Relaxed structures: P63/mmc Mg(10-10) on Pnma Fe3C(010)

3 cells of Mg(10-10) on 2 of Fe3C(010), with [0001] along [100]; the film is strained by −1.3% and −3.7% in the plane and +1.8% along its normal. The learned potential PET-MAD placed the film on the substrate, for up to three pairs of terminations. DFT then relaxed up to 6 Å on each side of the interface, with the rest of the substrate held and the rest of the film rigid, and the same atoms of each slab alone.

The interface (16 C, 48 Fe and 30 Mg atoms), relaxed in r2SCAN+rVV10:
94
Lattice="0 5.1679 0 -9.0766 0 0 0 0 40.32" pbc="T T F"
C -7.091 0.647 7.425
C -2.552 0.647 7.425
Fe -6.068 2.386 7.425
Fe -1.529 2.386 7.425
C -8.793 3.231 7.425
C -4.255 3.231 7.425
Fe -5.278 4.97 7.425
Fe -0.74 4.97 7.425
Fe -8.339 1.679 8.655
Fe -3.801 1.679 8.655
Fe -7.545 4.263 8.655
Fe -3.007 4.263 8.655
Fe -6.07 0.905 9.455
Fe -1.532 0.905 9.455
Fe -5.276 3.489 9.455
Fe -0.738 3.489 9.455
Fe -8.337 0.198 10.685
Fe -3.798 0.198 10.685
C -4.822 1.937 10.685
C -0.283 1.937 10.685
Fe -7.547 2.782 10.685
Fe -3.009 2.782 10.685
C -6.524 4.521 10.685
C -1.986 4.521 10.685
Fe -6.07 0.905 11.915
Fe -1.532 0.905 11.915
Fe -5.276 3.489 11.915
Fe -0.738 3.489 11.915
Fe -8.339 1.679 12.715
Fe -3.801 1.679 12.715
Fe -7.545 4.263 12.715
Fe -3.007 4.263 12.715
C -7.091 0.647 13.945
C -2.552 0.647 13.945
Fe -6.068 2.386 13.945
Fe -1.529 2.386 13.945
C -8.793 3.231 13.945
C -4.255 3.231 13.945
Fe -5.278 4.97 13.945
Fe -0.74 4.97 13.945
Fe -8.332 1.684 15.174
Fe -3.818 1.666 15.171
Fe -7.538 4.253 15.173
Fe -3.012 4.267 15.17
Fe -6.075 0.914 15.996
Fe -1.55 0.902 15.971
Fe -5.272 3.501 15.977
Fe -0.73 3.477 16.001
Fe -8.341 0.188 17.172
C -0.267 1.917 17.185
C -4.809 1.95 17.193
Fe -3.01 2.773 17.162
C -6.555 4.528 17.16
C -2.013 4.492 17.165
Fe -3.824 0.189 17.256
Fe -7.54 2.765 17.256
Fe -1.557 0.875 18.377
Fe -5.275 3.574 18.397
Fe -6.064 0.949 18.471
Fe -0.744 3.463 18.472
Fe -8.456 1.538 19.218
Fe -3.732 1.776 19.2
Fe -2.926 4.076 19.214
Fe -7.643 4.246 19.165
Mg -6.21 2.643 20.828
Mg -4.808 5.161 20.828
Mg -1.58 0.363 20.957
Mg -0.217 2.958 21.326
Mg -7.722 0.34 21.484
Mg -3.298 2.682 21.783
Mg -3.161 4.997 23.631
Mg -6.106 4.739 23.674
Mg -0.191 4.835 23.781
Mg -7.688 2.208 24.377
Mg -1.652 2.307 24.493
Mg -4.677 2.272 24.586
Mg -7.702 4.867 26.419
Mg -4.677 4.867 26.419
Mg -1.651 4.867 26.419
Mg -6.189 2.283 27.387
Mg -3.164 2.283 27.387
Mg -0.138 2.283 27.387
Mg -6.193 4.868 29.203
Mg -3.167 4.868 29.203
Mg -0.142 4.868 29.203
Mg -7.705 2.282 30.149
Mg -4.68 2.282 30.149
Mg -1.654 2.282 30.149
Mg -7.709 4.866 32.024
Mg -4.684 4.866 32.024
Mg -1.658 4.866 32.024
Mg -6.195 2.282 32.893
Mg -3.17 2.282 32.893
Mg -0.144 2.282 32.893

The slab of Pnma Fe3C(010) alone (16 C and 48 Fe atoms), relaxed in r2SCAN+rVV10:
64
Lattice="0 5.1679 0 -9.0766 0 0 0 0 25.6" pbc="T T F"
C -7.091 0.647 6.895
C -2.552 0.647 6.895
Fe -6.068 2.386 6.895
Fe -1.529 2.386 6.895
C -8.793 3.231 6.895
C -4.255 3.231 6.895
Fe -5.278 4.97 6.895
Fe -0.74 4.97 6.895
Fe -8.339 1.679 8.125
Fe -3.801 1.679 8.125
Fe -7.545 4.263 8.125
Fe -3.007 4.263 8.125
Fe -6.07 0.905 8.925
Fe -1.532 0.905 8.925
Fe -5.276 3.489 8.925
Fe -0.738 3.489 8.925
Fe -8.337 0.198 10.155
Fe -3.798 0.198 10.155
C -4.822 1.937 10.155
C -0.283 1.937 10.155
Fe -7.547 2.782 10.155
Fe -3.009 2.782 10.155
C -6.524 4.521 10.155
C -1.986 4.521 10.155
Fe -6.07 0.905 11.385
Fe -1.532 0.905 11.385
Fe -5.276 3.489 11.385
Fe -0.738 3.489 11.385
Fe -8.339 1.679 12.185
Fe -3.801 1.679 12.185
Fe -7.545 4.263 12.185
Fe -3.007 4.263 12.185
C -7.091 0.647 13.415
C -2.552 0.647 13.415
Fe -6.068 2.386 13.415
Fe -1.529 2.386 13.415
C -8.793 3.231 13.415
C -4.255 3.231 13.415
Fe -5.278 4.97 13.415
Fe -0.74 4.97 13.415
Fe -8.335 1.68 14.648
Fe -3.797 1.68 14.648
Fe -7.549 4.264 14.648
Fe -3.011 4.264 14.648
Fe -6.074 0.896 15.451
Fe -1.535 0.896 15.451
Fe -5.273 3.48 15.451
Fe -0.734 3.48 15.451
C -4.801 1.93 16.614
C -0.262 1.93 16.614
C -6.546 4.514 16.614
C -2.007 4.514 16.614
Fe -8.326 0.192 16.731
Fe -3.788 0.192 16.731
Fe -7.558 2.776 16.731
Fe -3.02 2.776 16.731
Fe -6.067 0.938 17.872
Fe -1.528 0.938 17.872
Fe -5.279 3.522 17.872
Fe -0.741 3.522 17.872
Fe -8.415 1.618 18.689
Fe -3.876 1.618 18.689
Fe -7.471 4.202 18.688
Fe -2.932 4.202 18.688

The strained slab of P63/mmc Mg(10-10) alone (30 Mg atoms), relaxed in r2SCAN+rVV10:
30
Lattice="0 5.1679 0 -9.0766 0 0 0 0 25.6" pbc="T T F"
Mg -7.776 4.838 6.727
Mg -4.75 4.838 6.727
Mg -1.725 4.838 6.727
Mg -6.263 2.254 7.602
Mg -3.237 2.254 7.602
Mg -0.212 2.254 7.602
Mg -6.263 4.838 9.499
Mg -3.237 4.838 9.499
Mg -0.212 4.838 9.499
Mg -7.776 2.254 10.458
Mg -4.75 2.254 10.458
Mg -1.724 2.254 10.458
Mg -7.775 4.838 12.316
Mg -4.75 4.838 12.316
Mg -1.724 4.838 12.316
Mg -6.263 2.254 13.283
Mg -3.237 2.254 13.283
Mg -0.211 2.254 13.283
Mg -6.266 4.839 15.1
Mg -3.24 4.839 15.1
Mg -0.215 4.839 15.1
Mg -7.778 2.253 16.046
Mg -4.753 2.253 16.046
Mg -1.727 2.253 16.046
Mg -7.782 4.837 17.921
Mg -4.757 4.837 17.921
Mg -1.731 4.837 17.921
Mg -6.268 2.253 18.79
Mg -3.243 2.253 18.79
Mg -0.217 2.253 18.79

The interface (16 C, 48 Fe and 30 Mg atoms), relaxed in r2SCAN+rVV10:
94
Lattice="0 5.1679 0 -9.0766 0 0 0 0 40.32" pbc="T T F"
Fe -8.339 1.679 7.233
Fe -3.801 1.679 7.233
Fe -7.545 4.263 7.233
Fe -3.007 4.263 7.233
C -7.091 0.647 8.463
C -2.552 0.647 8.463
Fe -6.068 2.386 8.463
Fe -1.529 2.386 8.463
C -8.793 3.231 8.463
C -4.255 3.231 8.463
Fe -5.278 4.97 8.463
Fe -0.74 4.97 8.463
Fe -8.339 1.679 9.693
Fe -3.801 1.679 9.693
Fe -7.545 4.263 9.693
Fe -3.007 4.263 9.693
Fe -6.07 0.905 10.493
Fe -1.532 0.905 10.493
Fe -5.276 3.489 10.493
Fe -0.738 3.489 10.493
Fe -8.337 0.198 11.723
Fe -3.798 0.198 11.723
C -4.822 1.937 11.723
C -0.283 1.937 11.723
Fe -7.547 2.782 11.723
Fe -3.009 2.782 11.723
C -6.524 4.521 11.723
C -1.986 4.521 11.723
Fe -6.07 0.905 12.953
Fe -1.532 0.905 12.953
Fe -5.276 3.489 12.953
Fe -0.738 3.489 12.953
Fe -8.339 1.679 13.752
Fe -3.801 1.679 13.752
Fe -7.545 4.263 13.752
Fe -3.007 4.263 13.752
C -2.559 0.646 14.991
C -7.073 0.652 14.975
Fe -6.052 2.386 14.963
Fe -1.542 2.383 14.968
C -8.81 3.235 14.978
C -4.239 3.228 14.998
Fe -5.27 4.961 14.961
Fe -0.756 4.963 14.956
Fe -8.336 1.672 16.198
Fe -3.782 1.692 16.246
Fe -7.558 4.278 16.209
Fe -3.015 4.276 16.243
Fe -6.072 0.912 16.954
Fe -1.52 0.88 16.97
Fe -5.243 3.473 16.981
Fe -0.704 3.498 16.962
C -0.171 1.863 18.1
C -6.586 4.442 18.075
C -4.804 1.904 18.25
C -2.009 4.473 18.238
Fe -3.76 0.186 18.347
Fe -7.493 2.689 18.289
Fe -3.028 2.747 18.394
Fe -8.277 0.134 18.459
Fe -5.992 0.691 19.308
Fe -1.426 0.892 19.31
Fe -0.73 3.328 19.292
Fe -5.344 3.502 19.35
Mg -2.89 4.377 20.792
Mg -4.149 1.759 20.921
Mg -7.402 2.14 20.969
Mg -8.842 4.756 21.337
Mg -1.265 2.165 21.606
Mg -5.726 4.472 21.855
Mg -2.875 1.289 23.75
Mg -5.826 1.576 23.717
Mg -8.783 1.392 23.842
Mg -1.293 3.934 24.481
Mg -7.338 4.04 24.555
Mg -4.306 4.001 24.646
Mg -7.336 1.428 26.493
Mg -4.31 1.428 26.493
Mg -1.285 1.428 26.493
Mg -8.849 4.012 27.461
Mg -5.823 4.012 27.461
Mg -2.797 4.012 27.461
Mg -8.852 1.429 29.278
Mg -5.826 1.429 29.278
Mg -2.801 1.429 29.278
Mg -7.339 4.011 30.223
Mg -4.313 4.011 30.223
Mg -1.288 4.011 30.223
Mg -7.343 1.427 32.099
Mg -4.317 1.427 32.099
Mg -1.292 1.427 32.099
Mg -8.854 4.011 32.967
Mg -5.829 4.011 32.967
Mg -2.803 4.011 32.967

The slab of Pnma Fe3C(010) alone (16 C and 48 Fe atoms), relaxed in r2SCAN+rVV10:
64
Lattice="0 5.1679 0 -9.0766 0 0 0 0 25.6" pbc="T T F"
Fe -8.339 1.679 6.68
Fe -3.801 1.679 6.68
Fe -7.545 4.263 6.68
Fe -3.007 4.263 6.68
C -7.091 0.647 7.91
C -2.552 0.647 7.91
Fe -6.068 2.386 7.91
Fe -1.529 2.386 7.91
C -8.793 3.231 7.91
C -4.255 3.231 7.91
Fe -5.278 4.97 7.91
Fe -0.74 4.97 7.91
Fe -8.339 1.679 9.14
Fe -3.801 1.679 9.14
Fe -7.545 4.263 9.14
Fe -3.007 4.263 9.14
Fe -6.07 0.905 9.94
Fe -1.532 0.905 9.94
Fe -5.276 3.489 9.94
Fe -0.738 3.489 9.94
Fe -8.337 0.198 11.17
Fe -3.798 0.198 11.17
C -4.822 1.937 11.17
C -0.283 1.937 11.17
Fe -7.547 2.782 11.17
Fe -3.009 2.782 11.17
C -6.524 4.521 11.17
C -1.986 4.521 11.17
Fe -6.07 0.905 12.4
Fe -1.532 0.905 12.4
Fe -5.276 3.489 12.4
Fe -0.738 3.489 12.4
Fe -8.339 1.679 13.2
Fe -3.801 1.679 13.2
Fe -7.545 4.263 13.2
Fe -3.007 4.263 13.2
C -7.094 0.645 14.425
C -2.555 0.645 14.425
Fe -6.064 2.381 14.409
Fe -1.526 2.381 14.409
C -8.79 3.229 14.425
C -4.252 3.229 14.425
Fe -5.281 4.964 14.409
Fe -0.743 4.964 14.409
Fe -8.34 1.679 15.667
Fe -3.802 1.679 15.667
Fe -7.544 4.264 15.668
Fe -3.005 4.264 15.668
Fe -6.091 0.933 16.428
Fe -1.553 0.933 16.428
Fe -5.255 3.517 16.427
Fe -0.717 3.517 16.427
C -4.754 1.902 17.66
C -0.215 1.902 17.66
C -6.59 4.487 17.66
C -2.052 4.487 17.66
Fe -8.34 0.189 17.783
Fe -3.802 0.189 17.783
Fe -7.542 2.773 17.782
Fe -3.004 2.773 17.782
Fe -6.099 0.879 18.772
Fe -1.56 0.879 18.772
Fe -5.249 3.457 18.772
Fe -0.711 3.457 18.772

The interface (16 C, 48 Fe and 30 Mg atoms), relaxed in r2SCAN+rVV10:
94
Lattice="0 5.1679 0 -9.0766 0 0 0 0 40.32" pbc="T T F"
Fe -6.07 0.905 7.418
Fe -1.532 0.905 7.418
Fe -5.276 3.489 7.418
Fe -0.738 3.489 7.418
Fe -8.339 1.679 8.218
Fe -3.801 1.679 8.218
Fe -7.545 4.263 8.218
Fe -3.007 4.263 8.218
C -7.091 0.647 9.448
C -2.552 0.647 9.448
Fe -6.068 2.386 9.448
Fe -1.529 2.386 9.448
C -8.793 3.231 9.448
C -4.255 3.231 9.448
Fe -5.278 4.97 9.448
Fe -0.74 4.97 9.448
Fe -8.339 1.679 10.678
Fe -3.801 1.679 10.678
Fe -7.545 4.263 10.678
Fe -3.007 4.263 10.678
Fe -6.07 0.905 11.478
Fe -1.532 0.905 11.478
Fe -5.276 3.489 11.478
Fe -0.738 3.489 11.478
Fe -8.337 0.198 12.708
Fe -3.798 0.198 12.708
C -4.822 1.937 12.708
C -0.283 1.937 12.708
Fe -7.547 2.782 12.708
Fe -3.009 2.782 12.708
C -6.524 4.521 12.708
C -1.986 4.521 12.708
Fe -6.07 0.905 13.938
Fe -1.532 0.905 13.938
Fe -5.276 3.489 13.938
Fe -0.738 3.489 13.938
Fe -8.361 1.671 14.707
Fe -3.814 1.682 14.726
Fe -7.544 4.272 14.715
Fe -2.996 4.258 14.711
C -7.084 0.658 15.924
C -2.56 0.653 15.905
C -8.806 3.239 15.896
C -4.249 3.23 15.937
Fe -6.065 2.413 16.029
Fe -1.539 2.402 16.048
Fe -5.285 4.978 15.997
Fe -0.767 4.971 16.046
Fe -8.341 1.696 17.113
Fe -7.583 4.281 17.14
Fe -3.052 4.301 17.139
Fe -3.784 1.686 17.158
Fe -6.073 0.902 18.064
Fe -5.236 3.538 18.127
Fe -1.533 0.878 18.197
Fe -0.727 3.497 18.226
C -0.068 1.855 18.936
C -2.249 4.409 18.906
C -4.736 1.916 19.008
C -6.651 4.48 18.997
Fe -7.467 2.757 19.126
Fe -8.331 0.183 19.232
Fe -2.964 2.669 19.23
Fe -3.799 0.278 19.31
Mg -6.235 1.133 20.902
Mg -4.902 3.677 20.919
Mg -1.718 4.105 21.075
Mg -0.294 1.501 21.289
Mg -7.846 4.019 21.48
Mg -3.383 1.208 21.86
Mg -6.232 3.117 23.657
Mg -3.282 3.408 23.742
Mg -0.301 3.219 23.785
Mg -7.813 0.593 24.413
Mg -1.756 0.7 24.521
Mg -4.816 0.66 24.618
Mg -7.817 3.249 26.458
Mg -4.791 3.249 26.458
Mg -1.766 3.249 26.458
Mg -6.304 0.665 27.426
Mg -3.278 0.665 27.426
Mg -0.253 0.665 27.426
Mg -6.307 3.249 29.243
Mg -3.282 3.249 29.243
Mg -0.256 3.249 29.243
Mg -7.82 0.664 30.188
Mg -4.794 0.664 30.188
Mg -1.769 0.664 30.188
Mg -7.823 3.247 32.063
Mg -4.798 3.247 32.063
Mg -1.772 3.247 32.063
Mg -6.31 0.663 32.932
Mg -3.284 0.663 32.932
Mg -0.259 0.663 32.932
